Relaxed structures: amorphous SiO2/HfO2 with an oxide layer of 50% Mo and 50% Sr

Each slab has the added oxide between SiO2 below and HfO2 above. Learned potentials melted, quenched and relaxed it. DFT then relaxed only its middle, for up to 12 steps.

A slab (Hf24Mo4O112Si24Sr4), relaxed in r2SCAN:
168
Lattice="10.5 0 0 0 10.5 0 0 0 30" pbc="T T F"
O 3.506 0.895 5.149
O 6.03 0.002 5.277
O 0.724 1.404 5.3
O 8.492 1.073 5.378
O 3.828 8.836 5.589
Si 4.524 10.298 5.813
Si 2.151 1.126 6.032
Si 7.138 0.727 6.223
Si 9.848 1.529 6.157
O 7.426 4.479 6.206
O 1.508 7.546 6.15
O 4.62 3.964 6.262
O 1.972 4.996 6.359
O 9.909 5.659 6.44
O 9.697 3.078 6.564
Si 2.565 8.672 6.633
O 6.497 2.115 6.793
Si 0.924 6.165 6.824
O 1.912 10.171 6.754
O 2.488 2.455 6.928
Si 6.124 3.7 6.865
Si 3.104 3.962 6.929
Si 8.919 4.444 6.912
O 7.571 10.186 7.406
O 4.598 0.019 7.451
O 9.974 0.565 7.47
O 3.237 8.404 8.107
Si 8.942 10.105 8.288
O 6.092 4.233 8.408
O 3.309 4.565 8.394
O 0.801 6.593 8.393
O 8.658 4.427 8.53
O 9.435 8.549 8.523
Si 4.135 9.627 8.736
Si 0.049 7.667 9.339
Si 7.347 4.051 9.435
O 5.469 9.041 9.409
O 8.78 0.354 9.714
O 3.36 0.049 9.808
Si 3.457 4.985 9.968
O 1.03 8.788 9.993
O 7.371 2.535 10.066
O 4.68 6.038 10.235
O 7.175 5.187 10.561
O 2.107 5.617 10.608
O 10.169 6.698 10.612
Si 7.844 1.126 10.772
O 3.764 3.644 10.832
Si 5.887 9.118 10.967
Si 6.018 6.146 11.169
O 6.758 10.465 11.218
O 6.559 7.691 11.287
Si 3.447 10.486 11.421
Si 0.934 6.21 11.559
Si 0.87 9.002 11.61
O 4.518 9.328 11.839
O 3.913 1.369 12.048
O 9.962 9.431 12.108
O 2.027 10.092 12.083
O 8.486 1.524 12.207
Si 3.525 2.917 12.257
O 1.447 7.59 12.287
O 0.477 5.159 12.669
O 5.706 5.683 12.671
O 1.987 3.007 12.752
O 7.305 3.68 13.225
O 4.573 3.452 13.369
Si 8.393 2.522 13.527
Si 0.825 3.843 13.581
O 9.927 3.026 13.701
Si 5.903 4.418 13.671
Sr 8.6 9.795 13.888
O 6.54 8.681 14.485
Sr 2.308 9.447 14.541
O 7.91 1.599 14.764
O 1.497 4.151 15
O 5.828 4.755 15.197
O 0.062 8.925 15.171
O 3.452 0.81 15.592
Sr 3.916 3.198 15.955
O 4.048 8.492 15.993
Mo 5.829 8.572 16.081
O 9.78 5.028 16.308
O 9.032 10.422 16.785
Hf 7.516 1.457 16.888
Mo 0.836 4.572 16.908
O 6.501 7.235 16.891
Mo 10.36 9.239 16.945
Sr 7.468 4.963 17
O 1.707 9.682 17.025
O 5.904 10.195 16.965
O 1.729 5.995 17.125
O 5.964 2.647 17.224
O 1.879 3.055 17.301
Hf 3.653 10.403 17.288
O 8.874 2.71 17.377
O 9.561 7.751 17.378
O 3.821 1.332 18.67
O 0.324 4.199 18.935
O 7.441 1.222 18.971
O 8.033 6.414 18.996
O 3.635 6.496 19.04
O 3.611 9.215 19.004
O 0.143 9.276 19.044
O 7.857 8.985 19.139
O 0.379 1.566 19.216
O 3.956 3.803 19.185
Hf 5.636 2.636 19.35
O 7.331 3.868 19.252
Hf 2.16 2.625 19.353
Hf 9.1 2.553 19.448
O 0.342 6.839 19.368
Hf 2.236 7.706 19.514
Mo 9.116 7.732 19.606
O 5.591 1.084 20.644
Hf 3.997 5.321 20.61
Hf 7.324 10.316 20.631
Hf 0.419 0.059 20.66
Hf 7.324 5.279 20.726
Hf 3.962 10.326 20.669
O 2.273 1.068 20.752
Hf 0.417 5.283 20.756
O 5.714 6.316 20.766
O 9.074 1.015 20.874
O 1.995 3.807 21.025
O 5.669 3.788 21.129
O 9.262 3.849 21.067
O 2.17 6.358 21.063
O 9.112 6.487 21.119
O 9.22 8.972 21.144
O 2.118 9.051 21.107
O 5.664 9.166 21.152
O 0.41 4.95 22.782
O 7.4 4.949 22.778
O 3.896 4.951 22.782
O 0.409 10.201 22.786
O 3.904 10.199 22.79
O 7.408 10.2 22.792
O 0.41 2.424 22.985
O 3.907 2.423 22.983
O 7.412 2.424 22.98
O 0.404 7.675 22.978
O 3.903 7.674 22.984
O 7.405 7.674 22.975
Hf 2.158 3.541 23.271
Hf 5.657 3.54 23.264
Hf 9.161 3.538 23.267
Hf 2.153 8.791 23.271
Hf 5.655 8.791 23.274
Hf 9.155 8.791 23.27
Hf 0.409 0.952 24.374
Hf 3.909 0.954 24.374
Hf 7.41 0.957 24.374
Hf 0.403 6.205 24.367
Hf 3.901 6.202 24.368
Hf 7.402 6.204 24.363
O 2.154 4.912 24.744
O 5.651 4.911 24.733
O 9.154 4.913 24.734
O 2.156 10.16 24.746
O 5.658 10.161 24.747
O 9.163 10.161 24.744
O 2.16 2.103 24.801
O 5.661 2.103 24.794
O 9.159 2.104 24.801
O 2.15 7.354 24.797
O 5.655 7.351 24.796
O 9.151 7.353 24.795

A slab (Hf24Mo4O112Si24Sr4), relaxed in r2SCAN:
168
Lattice="10.5 0 0 0 10.5 0 0 0 30" pbc="T T F"
O 3.889 1.062 5.342
O 4.682 3.587 5.258
O 5.248 6.187 5.335
O 7.399 4.626 5.37
O 4.439 8.883 5.432
O 2.062 2.992 5.695
O 0.279 1.008 5.775
Si 5.783 4.693 5.753
O 9.86 3.636 5.946
Si 3.622 2.554 5.981
O 8.658 9.953 6.031
O 9.553 6.292 6.104
Si 5.192 7.603 6.13
Si 4.602 10.347 6.139
O 6.201 0.14 6.307
Si 0.587 2.57 6.267
Si 8.778 4.847 6.27
O 6.732 8.081 6.407
O 0.325 8.695 6.542
Si 10.162 10.208 6.572
Si 7.301 9.563 6.81
Si 10.303 7.266 7.195
O 5.727 4.439 7.346
O 4.367 7.405 7.5
O 3.867 2.398 7.601
O 4.069 10.345 7.685
O 8.222 4.952 7.817
O 1.017 6.368 7.811
O 0.714 2.523 7.882
O 10.142 0.188 8.126
O 9.318 7.638 8.44
O 7.586 9.566 8.412
Si 6.739 4.906 8.503
Si 4.22 1.172 8.627
Si 10.347 1.604 8.893
O 8.872 2.32 9.036
Si 4.479 6.776 8.974
O 3.271 5.694 9.123
O 5.972 6.181 9.113
Si 1.685 6 9.189
O 5.676 1.325 9.345
Si 8.476 8.62 9.384
O 0.863 4.712 9.682
O 6.94 3.955 9.774
O 3.167 0.994 9.87
O 4.305 7.889 10.107
O 1.41 7.269 10.169
Si 8.179 3.066 10.289
O 0.321 1.496 10.447
O 7.482 7.838 10.41
O 9.487 9.388 10.389
Si 6.121 1.137 10.912
O 9.253 3.979 11.123
Si 0.328 4.386 11.153
O 6.504 10.108 11.201
O 7.432 2.015 11.287
Si 3.409 0.713 11.466
Si 4.13 8.151 11.688
Si 6.95 8.649 11.718
O 4.809 1.494 11.822
O 1.233 3.277 11.838
Si 1.358 7.163 11.778
O 3.631 9.658 11.814
Si 9.713 9.329 11.992
O 0.684 5.703 12.081
Si 0.617 1.669 12.178
O 2.916 7.218 12.291
O 2.181 1.088 12.431
O 5.616 7.955 12.361
O 0.404 8.284 12.4
O 10.227 0.22 12.541
O 8.279 8.833 12.665
O 0.15 2.226 13.693
Sr 1.775 4.395 14.084
O 5.404 4.867 14.27
O 0.109 6.269 14.541
Sr 1.283 0.271 15.079
O 2.825 6.505 15.066
O 8.218 5.071 15.167
O 3.402 9.309 15.269
Sr 8.939 2.7 15.365
Mo 9.301 6.346 15.634
O 8.46 8.023 15.77
Mo 5.254 4.463 15.905
O 0.575 3.587 16.023
Mo 2.67 7.932 16.049
O 3.481 4.013 16.107
O 0.988 8.44 16.116
O 6.244 3.023 16.218
O 9.199 0.126 16.475
O 6.542 9.851 16.63
O 5.831 5.813 16.981
O 2.16 1.324 17.091
Mo 8.105 9.356 17.062
Hf 1.931 3.29 17.321
O 9.871 5.996 17.255
O 3.319 7.49 17.726
Sr 5.92 1.435 18.223
O 8.028 7.846 18.438
O 8.171 2.469 18.748
O 3.74 2.705 18.678
O 1.356 4.789 18.748
O 8.065 10.297 18.807
O 0.73 2.39 18.913
O 4.123 10.377 18.915
O 7.819 5.198 19.026
Hf 6.093 6.19 19.04
O 4.296 5.301 19.097
O 0.768 7.415 19.129
O 0.735 10.309 19.073
Hf 2.506 1.047 19.184
Hf 2.541 6.381 19.272
Hf 9.496 6.462 19.26
Hf 9.604 1.23 19.396
O 5.905 7.945 19.989
O 5.99 2.717 20.343
Hf 4.245 3.705 20.448
Hf 7.773 3.665 20.416
Hf 0.873 3.718 20.538
Hf 0.822 8.946 20.509
Hf 7.732 9.097 20.452
Hf 4.351 9.248 20.508
O 2.774 7.904 20.559
O 9.373 7.887 20.695
O 2.521 2.519 20.8
O 9.722 5.15 20.808
O 9.574 2.589 20.878
O 6.099 5.198 20.899
O 2.5 5.141 20.988
O 6.11 10.295 20.978
O 2.518 10.353 20.966
O 9.455 10.386 20.963
O 0.8 3.976 22.607
O 4.299 3.976 22.606
O 7.794 3.978 22.609
O 0.81 9.226 22.603
O 4.311 9.226 22.608
O 7.805 9.228 22.604
O 0.802 1.255 22.797
O 4.304 1.254 22.804
O 7.803 1.258 22.8
O 0.804 6.505 22.801
O 4.306 6.505 22.803
O 7.805 6.505 22.802
Hf 2.553 0.141 23.087
Hf 6.054 0.141 23.09
Hf 9.553 0.143 23.083
Hf 2.554 5.392 23.088
Hf 6.053 5.39 23.091
Hf 9.553 5.392 23.09
Hf 0.8 2.727 24.19
Hf 4.3 2.729 24.192
Hf 7.8 2.728 24.194
Hf 0.807 7.979 24.189
Hf 4.308 7.979 24.193
Hf 7.807 7.979 24.191
O 2.548 1.583 24.613
O 6.052 1.581 24.618
O 9.552 1.58 24.614
O 2.549 4.026 24.564
O 6.043 4.023 24.567
O 9.545 4.023 24.563
O 2.555 6.835 24.613
O 6.057 6.831 24.618
O 9.557 6.832 24.617
O 2.558 9.277 24.564
O 6.059 9.275 24.566
O 9.556 9.274 24.556

A slab (Hf24Mo4O112Si24Sr4), relaxed in r2SCAN:
168
Lattice="10.5 0 0 0 10.5 0 0 0 30" pbc="T T F"
O 6.951 3.549 5.223
O 6.337 0.711 5.293
O 8.089 6.135 5.549
O 4.456 2.57 5.594
O 9.718 8.455 5.606
Si 6.037 2.273 5.735
O 7.079 8.586 5.775
O 1.895 8.942 5.758
O 0.237 0.528 5.9
Si 8.378 7.651 6.141
O 2.039 2.406 6.231
Si 7.242 4.876 6.196
Si 0.393 9.435 6.199
Si 6.135 9.835 6.215
O 3.613 6.975 6.285
O 4.548 9.423 6.265
O 5.799 5.492 6.589
Si 3.227 8.515 6.612
O 9.952 2.892 6.721
Si 0.662 1.818 6.806
Si 3.451 2.865 6.85
O 3.433 4.455 7.132
Si 4.321 5.8 7.155
O 6.229 2.314 7.332
O 8.01 4.345 7.54
O 8.595 7.397 7.728
O 6.647 10.227 7.712
O 0.296 9.447 7.812
Si 8.977 3.139 8.004
O 2.76 8.645 8.187
Si 6.831 1.205 8.333
O 3.767 2.085 8.267
O 0.946 1.65 8.417
O 8.358 1.677 8.435
O 4.397 6.359 8.652
Si 1.286 8.733 8.874
O 0.512 7.299 9.051
Si 9.368 7.404 9.153
O 9.847 3.432 9.354
O 5.964 1.495 9.665
Si 4.566 2.361 9.65
Si 0.487 2.358 9.841
O 4.824 3.97 9.81
O 8.85 8.768 9.932
Si 4.895 5.606 10.002
O 8.979 6.15 10.126
O 6.414 6.131 10.225
O 1.393 9.419 10.284
O 0.058 1.123 10.833
O 3.676 1.613 10.757
O 1.509 3.204 10.777
O 4.06 6.181 11.248
Si 7.711 6.164 11.155
Si 8.521 9.048 11.513
Si 0.761 10.303 11.465
O 7.368 10.175 11.784
O 8.015 7.551 12.03
O 7.682 4.901 12.165
O 10.001 9.469 12.159
O 2.122 0.063 12.338
Si 3.41 1.108 12.267
O 6.855 2.332 12.299
Si 1.668 3.43 12.422
O 5.081 4.234 12.557
O 2.406 4.875 12.603
Si 6.536 0.786 12.708
Si 3.951 5.422 12.7
O 4.89 0.568 12.773
Si 6.609 3.847 12.935
O 2.764 2.372 13.048
O 0.262 3.564 13.153
Sr 10.484 6.001 13.315
O 4.205 6.251 14.017
O 7.211 0.607 14.185
O 6.937 3.887 14.475
O 8.329 8.452 14.749
O 1.696 6.553 14.783
Sr 9.111 2.889 14.979
O 9.538 5.246 15.417
O 9.486 0.499 15.461
Mo 7.838 9.878 15.514
Mo 3.071 6.142 15.787
O 3.475 4.425 15.978
O 6.185 9.585 16.1
O 4.564 7.186 16.372
Sr 6.047 4.7 16.612
O 10.254 7.613 16.697
O 0.431 2.18 16.848
Mo 9.362 6.206 16.91
Mo 10.214 0.63 17.219
O 7.891 3.022 17.234
O 7.619 6.598 17.256
O 8.421 9.931 17.317
O 0.938 9.954 17.326
O 2.296 6.423 17.363
Hf 4.992 8.722 17.523
O 3.783 10.221 17.752
Sr 2.748 2.987 18.184
O 9.596 5.387 18.52
O 9.37 0.994 18.905
O 4.23 4.999 18.858
O 6.41 8.381 19.032
Hf 7.825 2.78 19.136
O 3.882 8.003 19.098
O 1.568 1.079 19.239
O 6.675 1.067 19.208
O 6.871 4.629 19.253
O 1.518 4.663 19.271
O 1.358 8.095 19.315
O 8.995 8.147 19.312
Hf 2.502 9.783 19.303
Hf 2.659 6.306 19.473
Hf 7.891 6.461 19.536
Hf 7.959 9.889 19.534
O 4.241 2.741 20.259
O 9.439 3.028 20.319
Hf 5.215 4.568 20.566
O 4.112 10.04 20.611
Hf 0.218 1.233 20.703
Hf 0.182 4.614 20.71
Hf 5.348 1.2 20.779
Hf 5.161 8.139 20.77
Hf 10.484 8.132 20.764
O 9.327 6.243 20.918
O 9.387 10.018 20.929
O 4.093 6.345 21.014
O 6.607 6.561 21.087
O 6.636 2.873 21.169
O 1.368 6.407 21.2
O 6.647 9.816 21.186
O 1.384 9.884 21.182
O 1.275 2.897 21.29
O 0.211 1.151 22.841
O 5.46 1.152 22.847
O 0.211 4.652 22.842
O 5.46 4.651 22.848
O 0.212 8.151 22.843
O 5.461 8.151 22.847
O 2.738 1.146 23.043
O 7.986 1.147 23.043
O 2.738 4.647 23.041
O 7.987 4.647 23.042
O 2.74 8.147 23.039
O 7.989 8.146 23.043
Hf 1.626 2.897 23.326
Hf 6.875 2.897 23.331
Hf 1.626 6.396 23.325
Hf 6.875 6.397 23.331
Hf 1.627 9.896 23.326
Hf 6.876 9.896 23.332
Hf 4.211 1.145 24.432
Hf 9.463 1.146 24.427
Hf 4.21 4.646 24.431
Hf 9.463 4.646 24.428
Hf 4.211 8.145 24.43
Hf 9.463 8.145 24.429
O 0.258 2.898 24.798
O 5.507 2.898 24.805
O 0.259 6.399 24.8
O 5.506 6.399 24.805
O 0.258 9.9 24.799
O 5.507 9.898 24.804
O 3.066 2.897 24.854
O 8.318 2.897 24.854
O 3.065 6.396 24.853
O 8.318 6.396 24.856
O 3.066 9.896 24.854
O 8.318 9.896 24.855

A slab (Hf24Mo4O112Si24Sr4), relaxed in r2SCAN:
168
Lattice="10.5 0 0 0 10.5 0 0 0 30" pbc="T T F"
O 7.549 8.555 5.214
O 9.002 6.321 5.395
O 10.416 8.448 5.35
O 5.518 10.246 5.558
O 6.22 2.295 5.745
Si 8.935 7.883 5.755
O 3.552 1.296 5.855
O 8.865 1.651 5.938
O 2.024 6.709 6.007
O 2.268 9.375 5.967
O 0.997 1.225 6.084
Si 5.123 1.172 6.235
O 8.237 4.099 6.205
O 0.493 4.634 6.153
Si 1.264 8.144 6.254
Si 6.49 9.203 6.293
Si 9.44 5.14 6.423
Si 2.34 0.419 6.489
Si 7.66 2.62 6.457
Si 10.136 1.412 6.908
Si 1.809 5.321 6.874
O 5.609 8.139 7.148
O 3.163 4.462 7.176
O 7.305 10.165 7.341
O 8.773 8.165 7.363
O 9.89 0.076 7.787
O 0.75 8.021 7.803
O 5.156 1.197 7.873
O 10.246 2.674 7.937
O 9.471 5.821 7.901
O 2.434 0.303 8.099
O 7.465 2.416 8.061
Si 8.641 9.618 8.065
O 1.423 5.681 8.427
O 5.323 3.706 8.573
Si 4.047 4.688 8.568
O 4.529 6.225 8.579
Si 0.167 6.698 8.599
Si 5.025 7.752 8.624
Si 6.013 2.256 8.77
O 3.753 8.69 9.04
Si 2.833 9.976 9.41
Si 10.305 2.833 9.532
O 8.422 9.44 9.636
O 6.248 7.86 9.696
O 1.345 2.56 9.996
O 3.316 4.298 9.963
O 10.315 7.155 10.073
O 9.907 4.28 10.181
O 3.724 0.451 10.348
O 6.196 1.743 10.279
O 9.331 1.768 10.262
O 1.489 9.699 10.305
Si 7.32 8.698 10.574
Si 2.325 3.487 10.914
O 6.497 9.811 11.367
Si 9.809 7.375 11.59
O 8.245 7.825 11.588
Si 6.391 0.897 11.659
O 1.44 4.503 11.802
Si 10.315 4.485 11.768
Si 3.551 0.92 11.868
Si 9.286 1.688 11.887
Si 0.997 9.908 11.851
O 2.992 2.446 11.985
O 10.397 0.544 12.245
O 9.83 5.921 12.32
O 0.305 8.486 12.268
O 7.784 1.346 12.359
O 5.84 3.823 12.426
O 5.012 0.974 12.549
O 9.759 3.133 12.509
O 2.396 10.473 12.605
Mo 5.893 4.135 14.107
O 5.904 5.87 14.423
O 6.482 10.377 14.744
O 7.386 3.405 14.811
O 1.399 4.293 14.839
Sr 2.454 1.937 14.867
O 4.434 3.444 14.953
O 9.226 5.364 15.263
O 0.759 7.197 15.331
O 3.948 0.186 15.812
Mo 0.551 5.536 15.769
Sr 7.564 7.239 15.82
O 0.696 0.536 16.067
Mo 5.652 10.495 16.227
O 9.018 9.349 16.259
O 8.875 1.861 16.547
Hf 8.363 3.909 16.581
Mo 9.671 0.316 16.912
O 6.206 1.531 16.996
Sr 4.173 4.779 17.017
O 6.84 5.114 17.006
O 6.093 8.845 16.973
O 1.952 5.742 17.17
O 10.158 4.708 17.307
Sr 1.613 8.524 17.996
O 10.469 0.117 18.598
O 2.615 3.243 18.645
O 7.9 3.401 18.639
O 7.902 10.42 18.638
O 2.631 0.14 18.695
O 7.843 7.019 18.7
O 5.351 3.52 18.827
O 5.247 6.793 18.776
Hf 1.095 4.955 18.937
O 0.206 6.813 18.902
O 5.351 10.421 18.927
O 0.097 3.141 19.025
Hf 6.594 1.658 19.095
Hf 6.705 5.238 19.116
Hf 6.614 8.684 19.088
Hf 1.508 1.641 19.32
O 2.873 5.308 20.033
O 2.939 8.464 20.034
Hf 3.995 3.424 20.324
Hf 9.328 7.005 20.306
Hf 3.881 10.311 20.282
Hf 9.181 3.365 20.397
Hf 4.061 6.9 20.414
Hf 9.237 10.338 20.373
O 8.064 1.64 20.534
O 8.145 5.175 20.499
O 8.025 8.696 20.555
O 5.36 1.745 20.744
O 2.86 1.677 20.753
O 0.13 5.067 20.8
O 5.374 5.122 20.833
O 5.379 8.619 20.791
O 0.018 8.729 20.803
O 0.12 1.48 20.864
O 4.19 3.392 22.476
O 9.442 3.395 22.466
O 4.191 6.889 22.475
O 9.442 6.888 22.465
O 4.195 10.389 22.474
O 9.445 10.387 22.465
O 1.469 3.383 22.667
O 6.716 3.388 22.671
O 1.47 6.883 22.669
O 6.718 6.886 22.671
O 1.472 10.384 22.664
O 6.719 10.386 22.666
Hf 0.36 1.633 22.949
Hf 5.607 1.636 22.959
Hf 0.356 5.134 22.952
Hf 5.604 5.138 22.961
Hf 0.359 8.633 22.95
Hf 5.608 8.637 22.959
Hf 2.94 3.383 24.06
Hf 8.194 3.387 24.053
Hf 2.942 6.883 24.06
Hf 8.195 6.885 24.054
Hf 2.942 10.383 24.057
Hf 8.196 10.385 24.051
O 4.237 1.637 24.431
O 9.489 1.639 24.419
O 4.235 5.138 24.434
O 9.488 5.139 24.427
O 4.237 8.636 24.43
O 9.49 8.635 24.422
O 1.795 1.631 24.481
O 7.05 1.636 24.48
O 1.794 5.131 24.482
O 7.048 5.136 24.484
O 1.795 8.635 24.481
O 7.049 8.638 24.482

A slab (Hf24Mo4O112Si24Sr4), relaxed in r2SCAN:
168
Lattice="10.5 0 0 0 10.5 0 0 0 30" pbc="T T F"
O 5.884 4.93 5.301
O 6.747 2.186 5.387
O 7.482 9.965 5.453
O 4.007 6.961 5.585
O 6.456 7.503 5.599
O 4.28 2.982 5.75
O 2.08 8.963 5.793
O 2.395 1.121 5.869
O 1.597 6.34 5.923
Si 5.82 3.424 5.957
O 1.711 3.65 5.953
Si 5.43 6.338 6.028
Si 7.099 0.85 6.254
Si 2.645 7.499 6.275
O 8.898 7.745 6.312
Si 7.484 8.54 6.265
Si 2.865 2.581 6.39
O 9.919 5.189 6.372
Si 1.023 4.974 6.564
Si 1.762 10.338 6.624
O 0.201 0.15 6.953
O 5.765 0.5 7.153
Si 9.241 6.435 7.202
O 8.332 1.097 7.273
O 6.34 3.605 7.498
O 5.428 6.012 7.644
O 7.07 8.876 7.813
O 7.943 5.783 7.893
O 2.886 7.628 7.88
O 3.097 2.569 7.989
Si 9.657 0.679 8.084
O 2.472 10.2 8.068
O 1.308 4.886 8.166
Si 6.574 5.019 8.28
O 10.321 6.966 8.323
Si 6.027 9.979 8.404
Si 3.154 8.936 8.801
O 10.076 2.051 8.878
O 4.735 9.194 8.932
O 9.481 9.976 9.149
Si 0.547 5.834 9.244
Si 3.164 2.365 9.597
O 6.681 0.197 9.67
O 4.356 1.347 9.944
O 6.474 4.944 9.877
O 9.825 5.141 10.024
O 1.732 1.913 10.292
O 2.746 8.741 10.326
Si 0.101 2.131 10.41
O 3.539 3.724 10.44
O 1.639 6.247 10.357
O 6.71 2.49 10.635
Si 5.818 1.122 10.698
Si 9.642 9.828 10.742
Si 6.715 3.983 11.152
O 0.388 8.95 11.209
O 10.036 0.829 11.276
O 10.24 3.258 11.483
O 8.379 9.135 11.456
Si 9.613 4.938 11.639
Si 1.925 8.928 11.698
Si 3.817 3.953 12.023
O 8.039 4.378 11.996
Si 1.784 6.113 11.962
O 9.087 6.56 12.006
O 5.655 0.582 12.144
O 5.454 4.202 12.218
O 3.189 5.417 12.436
Si 8.216 7.826 12.418
O 0.553 5.24 12.558
O 2.003 7.571 12.598
O 2.501 10.082 12.606
O 6.695 7.562 12.786
O 3.159 2.98 13.099
Sr 1.304 1.466 13.179
Sr 4.911 9.383 13.371
O 8.932 8.349 13.918
Sr 6.465 5.575 14.078
O 7.107 10.38 14.595
O 8.301 4.147 14.906
Sr 2.393 4.474 14.948
Mo 8.482 9.59 15.162
O 9.765 0.313 15.383
O 4.557 0.664 15.368
O 0.414 2.885 15.352
O 5.518 7.68 15.359
O 0.174 5.405 15.635
O 2.713 6.922 15.611
O 1.816 0.025 15.772
O 4.67 5.219 15.915
Mo 9.562 4.168 16.076
Mo 4.269 6.917 16.353
Mo 3.469 0.206 16.594
Hf 0.571 1.394 16.679
O 8.116 8.932 16.786
O 2.533 2.144 16.889
O 3.824 9.018 16.857
O 9.335 2.467 17.404
O 8.807 5.122 17.451
O 4.17 6.783 18.246
O 4.016 0.683 18.4
O 6.653 0.425 18.649
O 1.164 0.865 18.572
O 4.053 3.899 18.745
O 1.437 6.94 18.684
O 6.623 7.343 18.695
O 1.445 3.928 18.757
Hf 7.735 9.113 18.822
O 7.018 3.836 18.916
Hf 7.98 1.986 19.003
Hf 2.823 2.264 18.966
Hf 2.783 5.538 19.137
Hf 7.948 5.813 19.109
O 9.113 0.044 19.227
O 9.089 7.691 19.305
Hf 5.264 0.326 20.213
Hf 0.321 7.272 20.2
Hf 0.244 0.469 20.278
O 9.491 2.31 20.282
Hf 5.443 3.842 20.276
O 9.534 5.416 20.256
Hf 5.258 7.412 20.257
O 4.258 9.095 20.285
Hf 0.249 3.856 20.37
O 4.25 2.089 20.494
O 4.204 5.676 20.585
O 6.767 2.054 20.734
O 1.012 9.141 20.685
O 6.79 9.128 20.685
O 1.554 2.129 20.758
O 1.541 5.56 20.828
O 6.731 5.632 20.758
O 0.327 0.373 22.409
O 5.578 0.37 22.411
O 0.323 3.86 22.419
O 5.574 3.86 22.413
O 0.325 7.359 22.409
O 5.576 7.361 22.407
O 2.851 0.363 22.6
O 8.101 0.367 22.607
O 2.848 3.859 22.613
O 8.099 3.864 22.616
O 2.847 7.357 22.597
O 8.098 7.365 22.604
Hf 1.731 2.111 22.899
Hf 6.983 2.114 22.901
Hf 1.731 5.608 22.898
Hf 6.983 5.613 22.896
Hf 1.736 9.111 22.886
Hf 6.986 9.115 22.894
Hf 4.317 0.36 23.99
Hf 9.571 0.364 23.994
Hf 4.319 3.858 23.996
Hf 9.567 3.863 24.002
Hf 4.316 7.358 23.986
Hf 9.567 7.364 23.991
O 0.359 2.11 24.373
O 3.168 2.106 24.425
O 5.607 2.112 24.37
O 8.419 2.113 24.43
O 0.358 5.615 24.37
O 3.169 5.613 24.422
O 5.607 5.612 24.362
O 8.418 5.618 24.424
O 0.359 9.115 24.353
O 3.168 9.108 24.411
O 5.607 9.111 24.358
O 8.42 9.114 24.422
